Relaxed structures: Si0.09375Ge0.90625/Si0.9375Ge0.0625 on Si0.375Ge0.625(001)

Each layer is strained to the substrate's lattice, and an alloy is one quasirandom cell.

Bulk Si0.9375Ge0.0625, strained in its (001) plane (Si0.9375Ge0.0625), relaxed in r2SCAN+rVV10:
{"group": "C2", "cell": {"a": 11.136, "b": 11.136, "c": 10.693, "beta": 90.0}, "sites": [["Ge", "4c", 0.1255, 0.875, 0.3746], ["Si", "2a", 0, 0.2504, 0], ["Si", "2a", 0, 0.75, 0], ["Si", "2b", 0, 0.2501, 0.5], ["Si", "2b", 0, 0.7469, 0.5], ["Si", "4c", 0.0002, 0.4997, 0.7505], ["Si", "4c", 0.0016, 0.0015, 0.7518], ["Si", "4c", 0.1245, 0.375, 0.3745], ["Si", "4c", 0.1246, 0.3749, 0.8755], ["Si", "4c", 0.125, 0.6245, 0.6254], ["Si", "4c", 0.125, 0.1254, 0.1246], ["Si", "4c", 0.125, 0.6245, 0.1245], ["Si", "4c", 0.1251, 0.1255, 0.6256], ["Si", "4c", 0.1254, 0.875, 0.8754], ["Si", "4c", 0.2482, 0.2487, 0.7524], ["Si", "4c", 0.2484, 0.5016, 0.498], ["Si", "4c", 0.2498, 0.4998, 0.9995], ["Si", "4c", 0.25, 0.2501, 0.2501]]}

A superlattice of the two layers (44 Ge and 52 Si atoms), relaxed in r2SCAN:
96
Lattice="7.8743 0 0 0 7.8743 0 0 0 33.0524" pbc="T T T"
Si 0.021 0.003 0.712
Ge 3.915 0.004 0.707
Ge 3.943 3.932 0.681
Ge 7.869 3.934 0.686
Si 1.943 0 2.082
Ge 5.933 0.027 2.105
Ge 1.969 3.938 2.104
Ge 5.905 3.911 2.129
Ge 1.964 1.937 3.497
Si 5.909 1.963 3.519
Ge 1.965 5.938 3.498
Ge 5.908 5.911 3.522
Ge 3.96 1.961 4.913
Ge 7.85 1.965 4.917
Ge 0.004 5.909 4.943
Ge 3.932 5.913 4.939
Ge 3.941 0.006 6.365
Ge 7.87 0.006 6.364
Ge 0 3.931 6.359
Ge 3.937 3.932 6.36
Ge 1.968 0.005 7.788
Ge 5.906 0 7.794
Ge 1.964 3.932 7.794
Ge 5.911 3.937 7.801
Ge 1.964 1.965 9.224
Ge 5.911 1.96 9.23
Ge 1.964 5.91 9.222
Ge 5.912 5.914 9.229
Ge 3.934 1.963 10.646
Ge 0.004 1.937 10.67
Ge 0.001 5.937 10.675
Ge 3.938 5.911 10.651
Si 0.021 0.004 12.089
Ge 3.914 0.003 12.092
Ge 3.942 3.933 12.069
Ge 7.869 3.933 12.069
Si 1.941 0.001 13.461
Ge 5.934 0.027 13.484
Ge 1.968 3.938 13.485
Ge 5.906 3.91 13.511
Ge 1.963 1.937 14.876
Si 5.91 1.961 14.9
Ge 1.963 5.939 14.878
Ge 5.909 5.913 14.903
Ge 3.96 1.956 16.293
Ge 7.85 1.963 16.304
Ge 0.004 5.912 16.329
Ge 3.932 5.919 16.318
Si 3.941 0.007 17.697
Si 7.87 0.006 17.7
Si -0.001 3.932 17.686
Si 3.937 3.932 17.673
Si 1.97 0.007 19.016
Si 5.904 0.001 19.026
Si 1.972 3.931 19.001
Si 5.902 3.937 19.011
Si 1.969 1.975 20.347
Si 1.97 5.899 20.337
Si 5.905 1.972 20.353
Si 5.904 5.903 20.353
Si 0.004 1.974 21.677
Si 3.933 1.974 21.686
Si 0.006 5.901 21.679
Si 3.931 5.901 21.683
Si 0.026 0.004 22.997
Si 3.912 -0.001 23.006
Si 0.002 3.933 23.02
Si 3.936 3.938 23.028
Si 1.964 0.003 24.358
Ge 5.91 0.003 24.358
Si 1.964 3.934 24.359
Si 5.91 3.934 24.359
Si 1.968 1.97 25.703
Si 5.906 1.994 25.723
Si 1.944 5.904 25.682
Si 5.93 5.88 25.703
Si 0.004 1.974 27.046
Si 3.933 1.975 27.049
Si 0.004 5.9 27.044
Ge 3.933 5.899 27.049
Si 0 0 28.373
Si 3.937 0.024 28.396
Si 0.004 3.937 28.387
Si 3.933 3.912 28.415
Si 1.964 0.002 29.717
Si 5.911 0.004 29.714
Si 1.961 3.934 29.735
Si 5.914 3.933 29.733
Si 1.959 1.962 31.058
Si 5.916 1.958 31.062
Si 1.964 5.911 31.06
Si 5.911 5.916 31.055
Si 0.004 1.94 32.398
Si 3.934 1.962 32.367
Si 3.94 5.912 32.375
Si 7.873 5.934 32.397
